Relaxed structures from a DFT study of an O vacancy near the interface of amorphous HfO2 on amorphous In2O3

They can include metastable forms and reference structures, such as a clean host or a free molecule. Learned potentials proposed many of the starting structures, and made any amorphous part.

A reaction's end (HHf40In52O157, charge +1), relaxed in r2SCAN:
250
Lattice="11 0 0 0 11 0 0 0 26.2338" pbc="T T T"
Hf 7.696 8.071 0.216
Hf 5.892 5.282 0.334
O 9.55 7.137 0.261
O 5.796 9.268 0.292
In 1.884 5.574 0.436
O 10.943 4.544 0.45
In 9.815 0.175 0.639
O 1.048 0.834 0.569
O 4.113 6.148 0.567
O 7.519 1.176 0.845
O 2.662 3.596 0.906
O 2.741 9.728 1.065
In 3.98 8.095 1.255
In 5.747 0.136 1.355
In 0.696 2.867 1.424
O 8.587 9.504 1.489
O 3.977 1.249 1.618
O 6.745 6.777 1.585
In 10.926 8.255 1.793
In 8.081 2.996 1.862
O 9.899 1.85 1.975
O 1.823 7.204 1.961
O 5.633 3.977 2.086
In 2.107 0.152 2.449
In 3.716 3.009 2.76
H 6.172 3.976 2.89
O 0.9 4.784 2.923
O 0.227 10.127 3.008
O 8.069 4.773 3.104
O 1.709 2.111 3.18
O 4.435 7.486 3.329
O 5.893 10.308 3.282
In 7.835 9.367 3.379
In 10.021 5.428 3.513
In 6.327 6.324 3.58
O 10.024 7.535 3.585
O 7.68 2.144 3.725
In 2.311 6.365 3.811
In 9.792 1.236 4.017
O 3.397 4.539 4.196
O 4.476 2.047 4.543
O 10.143 3.251 4.545
O 2.744 10.564 4.468
O 7.301 7.838 4.556
In 6.284 0.897 4.722
In 1.284 3.589 4.697
In 4.275 9.023 4.845
O 8.274 10.797 4.834
In 0.833 9.62 5.021
O 2.274 8.008 5.196
In 8.097 3.735 5.254
O 6.308 5.149 5.355
O 9.262 5.482 5.597
O 1.142 5.579 5.576
O 10.805 0.496 5.678
In 4.729 3.776 5.784
In 9.031 7.501 5.787
In 3.211 0.887 6.125
O 5.131 10.695 6.146
O 6.744 2.455 6.228
O 1.848 2.564 6.383
O 10.43 8.908 6.468
O 4.617 7.951 6.657
In 9.075 10.544 6.763
In 2.583 6.734 6.986
In 10.697 4.934 7.102
O 4.148 5.221 7.242
O 7.582 7.927 7.234
In 5.973 6.371 7.264
O 4.229 2.372 7.407
O 9.723 3.079 7.461
In 0.371 1.612 7.561
O 1.93 10.921 7.618
In 6.042 1.455 7.915
In 5.731 9.369 7.932
O 1.569 5.04 8.138
O 7.426 10.81 8.068
O 10.07 6.541 8.257
O 10.186 0.117 8.456
In 2.996 3.645 8.553
O 7.291 5.171 8.607
O 1.716 7.715 8.587
In 0.418 9.302 8.635
O 4.734 0.019 9.003
In 8.271 7.189 9.131
O 5.915 7.653 9.142
In 8.711 3.484 9.332
O 1.544 2.201 9.372
In 2.686 0.374 9.623
O 6.655 2.411 9.652
In 0.722 6.102 9.717
O 9.576 8.878 9.712
O 10.443 4.421 9.965
In 8.631 10.824 10.023
O 4.071 4.202 10.195
In 6.063 4.503 10.216
O 1.374 10.011 10.474
O 9.356 1.826 10.647
O 6.677 10.008 10.842
In 5.593 0.824 10.895
In 0.362 2.93 11.077
O 7.915 7.332 11.214
In 5.674 8.013 11.203
O 7.865 4.294 11.312
O 3.571 7.439 11.272
O 3.616 1.127 11.369
O 1.671 4.757 11.525
O 0.464 7.179 11.456
O 5.741 5.908 11.769
In 9.692 8.291 11.829
In 2.005 8.617 11.887
In 3.658 5.428 11.966
O 9.036 10.307 12.08
In 8.293 2.61 12.43
O 6.752 1.206 12.522
O 0.968 1.628 12.736
In 7.686 5.872 12.764
O 10.239 3.706 12.87
In 0.232 5.534 12.947
In 3.044 2.252 13.044
O 4.45 3.719 13.125
O 5.827 8.698 13.218
In 7.202 10.268 13.236
In 10.526 0.044 13.285
O 0.204 9.08 13.301
O 9.511 6.813 13.421
O 3.122 9.093 13.575
O 9.276 1.592 14.019
O 7.206 3.537 14.168
O 1.6 3.967 14.231
O 3.982 6.105 14.177
O 3.648 1.039 14.615
Hf 0.125 2.688 14.604
O 6.716 6.065 14.591
O 0.787 6.473 14.742
Hf 4.523 8.117 14.734
O 8.713 9.286 14.695
Hf 5.394 4.36 14.8
In 2.24 10.46 14.834
O 0.5 0.578 15.134
Hf 10.436 8.057 15.119
O 6.888 0.383 15.152
Hf 2.427 5.535 15.522
Hf 7.933 2.241 15.599
O 9.684 3.679 15.639
O 1.19 8.861 15.724
O 3.587 3.883 15.941
O 6.158 8.457 15.883
O 3.851 9.783 16.099
Hf 4.922 0.647 16.192
O 5.894 2.634 16.253
O 9.239 6.572 16.281
O 3.336 7.206 16.346
Hf 7.147 6.866 16.444
Hf 8.075 10.107 16.477
O 9.123 0.869 16.591
O 0.876 2.473 16.613
O 5.692 5.389 16.71
O 10.055 9.444 16.901
Hf 9.4 4.767 17.277
Hf 0.068 0.775 17.386
O 1.717 5.08 17.37
Hf 2.26 8.548 17.376
O 8.039 3.264 17.457
O 6.245 10.747 17.482
O 3.653 1.197 17.631
Hf 2.56 3.146 17.635
O 7.858 8.398 17.768
O 1.514 10.443 17.873
Hf 6.231 4 17.981
O 0.646 7.51 18.129
O 7.645 5.635 18.236
O 4.39 3.462 18.556
O 10.595 4.459 18.798
Hf 9.896 8.635 18.776
O 8.47 10.408 18.825
O 1.481 1.688 18.96
O 10.065 1.564 19.053
Hf 6.566 9.691 19.111
O 3.156 9.065 19.198
Hf 2.91 0.176 19.349
Hf 1.199 5.833 19.345
O 5.837 7.849 19.345
O 2.118 3.902 19.64
O 3.141 6.271 19.557
O 9.075 7.179 19.887
O 4.956 10.739 19.897
Hf 0.223 2.931 20.124
O 6.151 4.446 20.08
Hf 7.153 6.397 20.17
O 10.485 9.889 20.243
Hf 8.939 0.591 20.435
Hf 4.084 3.675 20.516
Hf 4.022 7.683 20.468
O 7.202 1.787 20.599
O 0.523 7.399 20.652
O 3.652 1.71 20.796
O 7.176 10.235 21.064
O 0.272 4.891 21.196
O 1.909 10.76 21.208
O 8.427 5.128 21.275
O 9.568 2.479 21.377
O 5.47 6.627 21.447
Hf 5.61 0.775 21.516
Hf 0.838 9.094 21.69
Hf 7.441 3.49 21.808
Hf 9.905 6.517 21.802
O 1.061 2.448 22.006
O 3.179 4.703 21.988
O 7.794 7.583 21.968
O 2.792 8.082 22.018
O 5.37 2.842 22.153
O 9.325 0.105 22.399
O 10.014 8.511 22.621
O 4.252 10.896 22.713
Hf 2.455 1.053 22.801
Hf 8.051 9.524 22.862
Hf 1.315 4.407 22.998
O 6.444 4.782 23.176
O 0.677 6.438 23.193
Hf 10.197 1.771 23.308
Hf 6.424 6.8 23.3
O 6.795 0.321 23.523
O 8.182 2.793 23.54
Hf 4.436 4.375 23.616
O 6.138 8.828 23.573
O 2.999 2.795 23.807
O 1.154 9.021 23.795
O 0.787 0.593 23.859
O 9.246 6.277 23.863
O 4.499 6.434 23.867
Hf 2.592 7.281 23.937
O 10.761 3.626 24.029
O 2.496 5.189 24.521
Hf 4.986 10.219 24.49
Hf 10.472 7.853 24.654
O 3.127 0.406 24.819
O 8.55 8.941 24.784
Hf 7.327 1.747 25.033
O 3.486 8.846 24.957
O 9.249 1.112 25.093
In 9.443 4.785 25.283
O 6.843 6.55 25.327
O 5.093 3.739 25.453
Hf 1.741 10.123 25.491
O 5.459 0.951 25.559
O 1.273 7.311 25.602
In 3.611 2.178 25.862
O 7.757 3.843 26.17
O 10.878 9.466 26.197

A reaction's end (HHf40In52O157, charge +1), relaxed in r2SCAN:
250
Lattice="11 0 0 0 11 0 0 0 26.2338" pbc="T T T"
O 10.868 9.505 0.011
Hf 7.699 8.098 0.219
O 9.533 7.148 0.265
O 5.797 9.391 0.335
O 10.963 4.584 0.43
Hf 5.743 5.364 0.373
In 1.835 5.661 0.502
In 9.79 0.223 0.626
O 1.049 0.865 0.569
O 4.002 6.297 0.553
O 7.691 0.914 0.752
O 2.682 3.654 0.991
O 2.744 9.74 1.093
In 4.112 8.219 1.286
In 5.738 0.297 1.407
In 0.706 2.909 1.418
O 3.844 1.299 1.644
O 6.674 6.961 1.623
O 8.658 9.367 1.631
O 9.855 1.969 1.895
In 10.767 8.312 1.864
In 7.848 2.864 2.016
O 1.614 7.258 2.017
O 5.653 4.412 2.173
H 6.13 1.984 2.4
In 2.107 0.18 2.451
In 4.044 3.121 2.698
O 0.996 4.78 2.912
O 8.231 4.657 3.117
O 0.203 10.181 3.079
O 1.371 1.979 3.281
O 4.288 7.517 3.319
In 7.574 9.174 3.345
O 5.747 10.259 3.287
In 6.491 5.923 3.477
In 10.125 5.346 3.6
O 10.005 7.465 3.686
In 2.352 6.43 3.775
In 10.204 1.358 3.893
O 8.074 1.947 3.979
O 3.456 4.511 4.206
O 4.518 2.014 4.541
O 7.157 7.586 4.505
O 2.72 10.566 4.483
In 6.378 0.839 4.711
O 10.334 3.347 4.679
In 1.478 3.618 4.684
In 4.263 9.015 4.826
O 8.02 10.398 4.958
In 0.828 9.609 5.059
O 2.265 8.03 5.247
In 8.285 3.584 5.447
O 6.424 5.005 5.427
O 1.218 5.594 5.57
O 10.713 0.471 5.685
O 9.258 5.49 5.669
In 8.969 7.52 5.654
In 4.813 3.713 5.799
In 3.231 0.867 6.11
O 5.112 10.67 6.154
O 6.757 2.362 6.263
O 1.859 2.53 6.399
O 10.411 8.864 6.471
O 4.636 7.914 6.63
In 9.035 10.51 6.723
In 2.623 6.715 6.982
In 10.733 4.966 7.087
O 4.185 5.19 7.218
In 6.026 6.335 7.174
O 7.605 7.887 7.2
O 4.235 2.335 7.413
O 9.659 3.099 7.405
In 0.345 1.584 7.524
O 1.906 10.886 7.567
In 6.023 1.385 7.926
In 5.731 9.323 7.903
O 1.592 5.017 8.126
O 7.412 10.76 8.084
O 10.116 6.511 8.345
O 10.161 0.092 8.418
In 2.991 3.602 8.532
O 7.298 5.139 8.593
O 1.736 7.686 8.579
In 0.381 9.232 8.602
O 4.711 10.958 8.997
In 8.279 7.163 9.108
O 5.94 7.62 9.114
O 1.528 2.155 9.34
In 8.703 3.476 9.326
In 2.661 0.326 9.584
O 6.629 2.38 9.646
In 0.76 6.05 9.74
O 9.557 8.867 9.703
O 10.481 4.336 9.908
In 8.623 10.803 10.012
O 4.056 4.19 10.173
In 6.049 4.487 10.191
O 1.359 9.965 10.432
O 9.33 1.801 10.623
O 6.668 9.989 10.829
In 5.57 0.79 10.893
In 0.355 2.88 11.075
O 7.916 7.302 11.196
In 5.68 7.992 11.179
O 3.591 1.112 11.331
O 7.86 4.274 11.286
O 3.568 7.426 11.259
O 1.665 4.744 11.511
O 0.46 7.158 11.454
O 5.737 5.887 11.749
In 9.686 8.271 11.822
In 1.997 8.604 11.88
In 3.655 5.416 11.963
O 9.027 10.29 12.069
In 8.277 2.593 12.419
O 6.737 1.185 12.511
O 0.961 1.606 12.735
O 10.23 3.69 12.846
In 7.677 5.852 12.759
In 3.039 2.23 13.026
In 0.228 5.516 12.958
O 4.435 3.707 13.116
O 5.825 8.681 13.195
In 7.195 10.254 13.242
In 10.481 0.005 13.339
O 0.205 9.061 13.29
O 9.501 6.798 13.415
O 3.12 9.094 13.56
O 9.266 1.591 14.012
O 7.196 3.526 14.149
O 1.577 3.978 14.222
O 3.977 6.101 14.167
O 3.649 1.032 14.601
Hf 0.117 2.681 14.602
O 6.71 6.052 14.587
O 0.782 6.475 14.742
Hf 4.52 8.116 14.726
O 8.741 9.321 14.681
Hf 5.384 4.352 14.801
In 2.241 10.456 14.83
O 6.887 0.381 15.15
O 0.499 0.576 15.136
Hf 10.437 8.052 15.131
Hf 2.423 5.537 15.526
Hf 7.927 2.242 15.6
O 9.676 3.677 15.633
O 1.189 8.864 15.723
O 3.578 3.883 15.931
O 6.17 8.46 15.851
O 3.856 9.782 16.087
Hf 4.919 0.648 16.195
O 5.89 2.639 16.245
O 9.228 6.571 16.273
O 3.334 7.213 16.335
Hf 7.142 6.867 16.449
Hf 8.074 10.108 16.486
O 9.124 0.871 16.588
O 0.876 2.477 16.605
O 5.686 5.389 16.708
O 10.046 9.427 16.906
Hf 9.392 4.769 17.279
Hf 0.071 0.787 17.398
O 1.722 5.088 17.372
Hf 2.26 8.552 17.384
O 8.03 3.267 17.456
O 6.242 10.75 17.483
O 3.651 1.201 17.627
Hf 2.557 3.153 17.645
O 7.842 8.402 17.765
O 1.514 10.447 17.873
Hf 6.229 4.012 17.994
O 0.646 7.515 18.129
O 7.642 5.642 18.243
O 4.387 3.47 18.558
O 10.592 4.474 18.793
Hf 9.901 8.643 18.801
O 8.469 10.41 18.828
O 10.066 1.576 19.049
O 1.482 1.7 18.955
Hf 6.563 9.7 19.123
O 3.159 9.073 19.197
Hf 2.909 0.182 19.362
Hf 1.194 5.848 19.362
O 5.83 7.861 19.357
O 2.115 3.916 19.642
O 3.134 6.29 19.567
O 9.053 7.207 19.905
O 4.953 10.748 19.906
Hf 0.223 2.947 20.131
O 6.134 4.473 20.084
Hf 7.14 6.415 20.197
O 10.489 9.911 20.248
Hf 8.933 0.609 20.439
Hf 4.08 3.691 20.526
Hf 4.016 7.696 20.49
O 7.196 1.807 20.609
O 0.504 7.425 20.65
O 3.655 1.722 20.794
O 7.17 10.251 21.074
O 0.269 4.916 21.195
O 1.917 10.771 21.212
O 8.416 5.147 21.291
O 9.57 2.497 21.36
Hf 5.607 0.791 21.526
O 5.468 6.659 21.477
Hf 0.836 9.111 21.712
Hf 7.432 3.506 21.831
Hf 9.896 6.536 21.829
O 1.071 2.472 22.003
O 3.177 4.724 21.994
O 7.787 7.602 21.999
O 2.782 8.097 22.031
O 5.361 2.861 22.158
O 9.322 0.125 22.392
O 10.007 8.526 22.636
O 4.259 10.928 22.741
Hf 2.463 1.073 22.813
Hf 8.049 9.551 22.887
Hf 1.308 4.444 23.019
O 6.437 4.798 23.2
O 0.668 6.47 23.199
Hf 10.223 1.796 23.291
Hf 6.434 6.82 23.347
O 6.789 0.338 23.549
O 8.197 2.81 23.536
Hf 4.424 4.407 23.628
O 6.149 8.85 23.644
O 0.808 0.606 23.846
O 2.981 2.825 23.822
O 1.149 9.049 23.811
O 9.242 6.274 23.895
O 4.509 6.459 23.902
O 10.753 3.655 24.027
Hf 2.601 7.318 23.973
O 2.483 5.227 24.531
Hf 5.01 10.293 24.538
Hf 10.467 7.864 24.677
O 8.576 8.995 24.805
O 3.136 0.436 24.858
O 9.331 1.147 25.04
O 3.506 8.897 24.96
Hf 7.397 1.76 25.07
In 9.389 4.75 25.326
O 6.864 6.556 25.372
O 4.994 3.839 25.504
Hf 1.742 10.132 25.522
O 5.471 1.077 25.612
O 1.277 7.37 25.606
In 3.547 2.23 25.877
O 7.743 3.696 26.213

A reaction's end (HHf40In52O157, charge +1), relaxed in r2SCAN:
250
Lattice="11 0 0 0 11 0 0 0 26.2338" pbc="T T T"
Hf 7.695 8.081 0.199
Hf 5.878 5.278 0.341
O 9.566 7.157 0.252
O 5.804 9.279 0.307
In 1.878 5.624 0.439
O 10.962 4.593 0.499
O 1.073 0.865 0.59
O 4.097 6.167 0.555
In 9.828 0.225 0.66
O 2.665 3.639 0.845
O 7.446 1.252 0.917
O 2.804 9.77 1.083
In 4.007 8.101 1.28
In 5.721 0.136 1.365
In 0.714 2.903 1.47
O 8.603 9.514 1.501
O 4.016 1.335 1.605
O 6.778 6.827 1.573
In 10.906 8.279 1.803
O 9.88 1.911 1.965
In 7.898 3.063 1.977
O 1.805 7.242 1.982
O 5.771 4.203 2.124
In 2.135 0.202 2.443
In 3.884 3.23 2.582
O 1.042 4.785 2.946
O 0.263 10.18 3.037
O 1.855 2.163 3.164
O 8.24 4.767 3.165
O 4.419 7.407 3.328
In 7.744 9.204 3.326
O 5.856 10.258 3.304
In 6.4 6.006 3.477
In 10.165 5.39 3.563
O 10.044 7.519 3.599
O 7.829 2.082 3.842
In 2.398 6.378 3.815
In 9.861 1.202 3.979
H 3.973 1.283 4.178
O 3.505 4.479 4.243
O 4.663 1.967 4.296
O 7.23 7.657 4.488
O 2.832 10.658 4.516
O 10.287 3.222 4.569
In 1.421 3.545 4.733
In 6.452 0.78 4.771
In 4.33 8.992 4.809
O 8.319 10.61 4.79
In 0.86 9.621 5.03
O 2.311 8.046 5.198
In 8.239 3.672 5.365
O 6.413 5.066 5.407
O 9.353 5.478 5.629
O 1.25 5.558 5.584
O 10.784 0.461 5.699
In 9.009 7.492 5.676
In 4.818 3.737 5.794
O 6.723 2.42 6.214
O 5.156 10.695 6.168
In 3.187 0.694 6.418
O 1.865 2.446 6.433
O 10.454 8.839 6.457
O 4.644 7.951 6.655
In 9.075 10.444 6.755
In 2.641 6.729 7
In 10.748 4.962 7.135
O 4.201 5.198 7.24
In 6.025 6.365 7.202
O 7.632 7.916 7.202
O 4.252 2.345 7.351
O 9.656 3.108 7.398
In 0.297 1.602 7.569
O 1.842 10.802 7.739
In 6.058 1.429 7.921
In 5.725 9.351 7.979
O 7.414 10.78 8.044
O 1.615 5.017 8.143
O 10.134 6.536 8.345
O 10.148 0.087 8.451
In 3.01 3.595 8.538
O 7.317 5.153 8.593
O 1.763 7.685 8.614
In 0.396 9.224 8.648
O 4.651 0.029 8.972
In 8.291 7.169 9.119
O 5.946 7.61 9.127
In 8.705 3.48 9.328
O 1.534 2.164 9.368
In 2.611 0.331 9.733
O 6.635 2.398 9.654
O 9.555 8.867 9.721
In 0.784 6.057 9.756
O 10.486 4.351 9.897
In 8.611 10.807 10.022
O 4.07 4.167 10.189
In 6.059 4.511 10.188
O 1.298 9.96 10.536
O 9.337 1.808 10.639
O 6.637 9.998 10.75
In 5.564 0.812 10.889
In 0.352 2.9 11.083
O 7.907 7.311 11.212
In 5.682 7.995 11.194
O 7.865 4.282 11.295
O 3.569 7.424 11.28
O 3.6 1.103 11.418
O 1.667 4.745 11.525
O 0.45 7.15 11.475
O 5.738 5.89 11.761
In 9.68 8.272 11.834
In 1.99 8.576 11.925
In 3.661 5.408 11.966
O 9.001 10.284 12.086
In 8.272 2.593 12.422
O 6.742 1.173 12.508
O 0.954 1.609 12.735
In 7.681 5.851 12.766
O 10.228 3.693 12.858
In 0.22 5.517 12.965
In 3.023 2.262 13.078
O 4.445 3.713 13.13
O 5.819 8.703 13.203
In 10.506 0.025 13.286
O 0.181 9.06 13.315
In 7.194 10.261 13.274
O 9.497 6.798 13.431
O 3.113 9.091 13.591
O 9.262 1.585 14.013
O 7.199 3.536 14.155
O 1.591 3.95 14.226
O 3.977 6.101 14.177
O 3.634 1.041 14.635
Hf 0.108 2.673 14.608
O 6.708 6.065 14.592
O 0.781 6.465 14.748
Hf 4.519 8.113 14.737
O 8.709 9.289 14.713
Hf 5.387 4.361 14.807
In 2.232 10.46 14.85
O 0.484 0.57 15.132
Hf 10.43 8.054 15.132
O 6.882 0.388 15.162
Hf 2.423 5.535 15.528
Hf 7.925 2.248 15.6
O 9.676 3.681 15.636
O 1.185 8.856 15.73
O 3.578 3.883 15.941
O 6.153 8.461 15.876
O 3.849 9.782 16.107
Hf 4.915 0.649 16.206
O 5.889 2.643 16.251
O 9.234 6.574 16.284
O 3.33 7.207 16.344
Hf 7.144 6.873 16.448
Hf 8.075 10.118 16.497
O 9.119 0.883 16.594
O 0.87 2.466 16.61
O 5.686 5.396 16.713
O 10.058 9.463 16.915
Hf 9.394 4.77 17.281
Hf 0.061 0.775 17.4
O 1.707 5.08 17.37
Hf 2.258 8.55 17.385
O 8.03 3.27 17.457
O 6.241 10.753 17.491
O 3.654 1.205 17.644
Hf 2.549 3.147 17.644
O 7.857 8.405 17.767
O 1.521 10.451 17.868
Hf 6.225 4.01 17.989
O 0.639 7.513 18.128
O 7.641 5.641 18.238
O 4.381 3.477 18.556
O 10.586 4.466 18.803
Hf 9.895 8.641 18.787
O 8.465 10.417 18.828
O 1.473 1.694 18.962
O 10.059 1.574 19.061
Hf 6.56 9.699 19.123
O 3.149 9.075 19.203
O 5.833 7.855 19.339
Hf 2.91 0.184 19.362
Hf 1.191 5.84 19.352
O 3.13 6.288 19.548
O 2.108 3.909 19.643
O 9.065 7.191 19.892
O 4.953 10.738 19.915
Hf 0.216 2.94 20.137
O 6.145 4.456 20.081
Hf 7.148 6.405 20.179
O 10.483 9.901 20.242
Hf 8.931 0.603 20.443
Hf 4.078 3.677 20.52
Hf 4.019 7.69 20.468
O 7.194 1.796 20.597
O 0.513 7.409 20.647
O 3.641 1.718 20.796
O 7.182 10.242 21.064
O 0.266 4.903 21.203
O 1.892 10.776 21.21
O 8.423 5.138 21.279
O 9.556 2.495 21.387
O 5.468 6.645 21.449
Hf 5.614 0.784 21.541
Hf 0.835 9.101 21.691
Hf 7.439 3.496 21.813
Hf 9.9 6.529 21.812
O 1.047 2.464 22.016
O 3.174 4.714 21.986
O 7.796 7.593 21.979
O 2.79 8.095 22.015
O 5.362 2.852 22.152
O 9.323 0.123 22.407
O 10.015 8.526 22.616
O 4.228 10.901 22.709
Hf 2.428 1.06 22.808
Hf 8.048 9.546 22.871
Hf 1.307 4.42 23.011
O 6.438 4.794 23.168
O 0.686 6.463 23.192
Hf 10.168 1.794 23.334
Hf 6.429 6.81 23.311
O 6.767 0.348 23.497
O 8.164 2.796 23.546
Hf 4.433 4.391 23.611
O 6.149 8.839 23.589
O 2.989 2.811 23.799
O 1.157 9.053 23.793
O 0.765 0.624 23.884
O 9.266 6.289 23.873
O 4.503 6.447 23.87
Hf 2.599 7.3 23.936
O 10.752 3.649 24.055
O 2.494 5.211 24.518
Hf 4.988 10.239 24.474
Hf 10.474 7.88 24.65
O 3.115 0.414 24.814
O 8.575 8.973 24.78
O 3.492 8.862 24.958
O 9.202 1.128 25.122
Hf 7.302 1.821 25.088
In 9.45 4.824 25.341
O 6.872 6.559 25.319
O 5.116 3.721 25.433
Hf 1.754 10.12 25.511
O 5.461 0.947 25.551
O 1.285 7.362 25.603
In 3.598 2.182 25.835
O 7.768 3.841 26.179
O 10.888 9.503 26.225

A reaction's end (HHf40In52O157, charge +1), relaxed in HSE06:
250
Lattice="11 0 0 0 11 0 0 0 26.2338" pbc="T T T"
O 10.874 9.504 0.028
Hf 7.712 8.093 0.237
O 9.524 7.164 0.293
O 5.771 9.424 0.332
O 10.973 4.55 0.414
Hf 5.625 5.461 0.386
In 1.79 5.67 0.533
In 9.814 0.222 0.62
O 1.05 0.874 0.577
O 3.91 6.389 0.565
O 7.725 0.86 0.736
O 2.683 3.662 0.996
O 2.721 9.754 1.1
In 4.132 8.291 1.32
In 5.759 0.337 1.388
In 0.717 2.901 1.423
O 6.589 7.019 1.633
O 3.862 1.325 1.654
O 8.646 9.339 1.672
O 9.871 1.942 1.909
In 10.734 8.323 1.892
In 7.897 2.85 1.989
O 1.526 7.23 2.046
O 5.599 4.502 2.171
H 6.164 2.094 2.301
In 2.103 0.188 2.455
In 4.052 3.156 2.691
O 0.981 4.76 2.918
O 8.278 4.675 3.006
O 0.207 10.178 3.093
O 1.361 1.975 3.284
O 4.186 7.638 3.333
O 5.774 10.345 3.26
In 7.532 9.209 3.364
In 6.595 5.893 3.454
In 10.132 5.339 3.607
O 10.025 7.443 3.717
In 2.323 6.461 3.786
In 10.205 1.377 3.908
O 8.072 1.982 3.988
O 3.433 4.529 4.202
O 4.544 2.059 4.53
O 7.184 7.575 4.471
O 2.687 10.59 4.509
In 6.378 0.865 4.723
O 10.333 3.349 4.699
In 1.479 3.621 4.678
In 4.191 9.04 4.88
O 7.991 10.412 4.979
In 0.799 9.62 5.062
O 2.225 8.04 5.289
O 6.441 4.996 5.416
In 8.303 3.56 5.5
O 1.218 5.588 5.576
In 8.971 7.51 5.641
O 10.69 0.477 5.691
O 9.25 5.476 5.659
In 4.806 3.75 5.779
In 3.226 0.894 6.115
O 5.08 10.689 6.138
O 6.774 2.351 6.282
O 1.841 2.525 6.385
O 10.386 8.875 6.466
O 4.636 7.945 6.652
In 9.025 10.513 6.726
In 2.606 6.719 6.994
In 10.738 4.973 7.073
O 4.184 5.228 7.191
In 6.022 6.351 7.171
O 7.609 7.846 7.183
O 4.237 2.377 7.395
O 9.674 3.118 7.432
In 0.35 1.582 7.53
O 1.911 10.917 7.585
In 6.014 1.406 7.933
In 5.722 9.348 7.913
O 1.587 5.016 8.134
O 7.4 10.766 8.071
O 10.157 0.095 8.413
O 10.095 6.47 8.354
In 2.991 3.615 8.537
O 7.287 5.14 8.609
O 1.692 7.681 8.566
In 0.387 9.257 8.614
O 4.71 10.983 8.982
In 8.277 7.169 9.096
O 5.955 7.652 9.108
O 1.538 2.169 9.345
In 8.716 3.492 9.35
In 2.67 0.346 9.589
O 6.616 2.381 9.652
In 0.736 6.048 9.738
O 9.567 8.869 9.696
O 10.481 4.338 9.952
In 8.623 10.797 10.015
O 4.065 4.221 10.15
In 6.056 4.48 10.196
O 1.4 9.96 10.42
O 9.32 1.801 10.62
O 6.678 9.993 10.789
In 5.592 0.781 10.889
In 0.37 2.892 11.092
O 7.933 7.303 11.181
In 5.69 7.991 11.171
O 3.623 1.115 11.319
O 7.852 4.26 11.305
O 3.584 7.43 11.271
O 0.469 7.165 11.445
O 1.672 4.759 11.519
O 5.747 5.89 11.733
In 9.698 8.268 11.814
In 2.006 8.597 11.869
In 3.664 5.418 11.953
O 9.035 10.277 12.07
In 8.282 2.58 12.427
O 6.763 1.154 12.499
O 0.986 1.615 12.727
In 7.686 5.864 12.736
O 10.243 3.688 12.853
In 3.069 2.199 13.021
In 0.238 5.515 12.959
O 4.419 3.707 13.106
O 5.824 8.7 13.173
In 10.486 -0.001 13.341
O 0.203 9.065 13.284
In 7.21 10.244 13.252
O 9.511 6.792 13.392
O 3.11 9.103 13.546
O 9.283 1.582 14.006
O 7.186 3.47 14.153
O 1.571 3.99 14.237
O 3.988 6.098 14.163
O 3.659 1.019 14.601
Hf 0.129 2.679 14.596
O 6.743 6.005 14.567
O 0.79 6.478 14.733
Hf 4.509 8.116 14.711
O 8.742 9.308 14.68
Hf 5.396 4.336 14.792
In 2.25 10.449 14.834
O 0.519 0.573 15.12
Hf 10.444 8.045 15.123
O 6.903 0.366 15.155
Hf 2.431 5.53 15.519
Hf 7.94 2.224 15.607
O 9.678 3.649 15.643
O 1.19 8.868 15.724
O 6.164 8.419 15.821
O 3.594 3.882 15.928
O 3.862 9.775 16.076
Hf 4.931 0.637 16.199
O 5.902 2.619 16.256
O 9.231 6.545 16.267
O 3.327 7.22 16.316
Hf 7.15 6.846 16.432
Hf 8.089 10.091 16.489
O 9.146 0.847 16.585
O 0.895 2.47 16.599
O 5.707 5.367 16.686
O 10.039 9.375 16.904
Hf 9.393 4.751 17.282
Hf 0.093 0.791 17.396
O 1.745 5.08 17.37
Hf 2.261 8.549 17.384
O 8.033 3.253 17.46
O 6.252 10.725 17.477
O 3.663 1.185 17.627
Hf 2.573 3.148 17.64
O 7.823 8.384 17.755
O 1.516 10.439 17.881
Hf 6.234 4 17.988
O 0.657 7.505 18.135
O 7.64 5.627 18.239
O 4.399 3.456 18.562
O 10.608 4.461 18.783
Hf 9.905 8.623 18.809
O 8.48 10.383 18.824
O 1.503 1.697 18.946
O 10.09 1.554 19.046
Hf 6.571 9.681 19.12
O 3.173 9.067 19.191
Hf 2.921 0.172 19.368
Hf 1.203 5.838 19.36
O 5.834 7.851 19.384
O 2.131 3.909 19.637
O 3.132 6.301 19.574
O 9.037 7.202 19.913
O 4.969 10.731 19.915
Hf 0.241 2.935 20.127
O 6.138 4.46 20.083
Hf 7.138 6.4 20.211
O 10.494 9.894 20.251
Hf 8.953 0.586 20.437
Hf 4.092 3.669 20.529
Hf 4.017 7.695 20.503
O 7.215 1.79 20.623
O 0.485 7.416 20.648
O 3.667 1.702 20.798
O 7.19 10.233 21.067
O 0.278 4.902 21.186
O 1.925 10.753 21.217
O 9.605 2.457 21.348
O 8.42 5.131 21.296
Hf 5.632 0.769 21.534
O 5.466 6.653 21.494
Hf 0.835 9.095 21.725
Hf 7.427 3.495 21.837
Hf 9.897 6.523 21.837
O 1.097 2.463 21.999
O 3.194 4.705 21.992
O 7.79 7.574 22.024
O 2.771 8.085 22.039
O 5.372 2.846 22.151
O 9.335 0.098 22.388
O 10.004 8.503 22.648
O 4.268 10.928 22.747
Hf 2.491 1.072 22.807
Hf 8.047 9.536 22.891
Hf 1.32 4.439 23.007
O 6.436 4.787 23.202
O 0.678 6.458 23.181
Hf 10.245 1.768 23.276
Hf 6.426 6.812 23.367
O 6.792 0.311 23.535
O 8.218 2.77 23.511
Hf 4.422 4.4 23.638
O 6.145 8.841 23.646
O 0.84 0.588 23.838
O 3.005 2.817 23.83
O 1.132 9.028 23.828
O 9.269 6.244 23.923
O 4.51 6.449 23.936
O 10.771 3.627 24.006
Hf 2.587 7.31 23.991
O 2.484 5.219 24.516
Hf 5.013 10.292 24.547
Hf 10.459 7.851 24.693
O 8.567 8.975 24.811
O 3.157 0.45 24.878
O 3.484 8.918 24.948
O 9.367 1.112 25.022
Hf 7.441 1.735 25.069
In 9.417 4.688 25.299
O 6.848 6.555 25.397
O 4.982 3.883 25.533
Hf 1.741 10.151 25.513
O 5.497 1.098 25.6
O 1.254 7.333 25.603
In 3.571 2.244 25.886
O 7.84 3.588 26.174
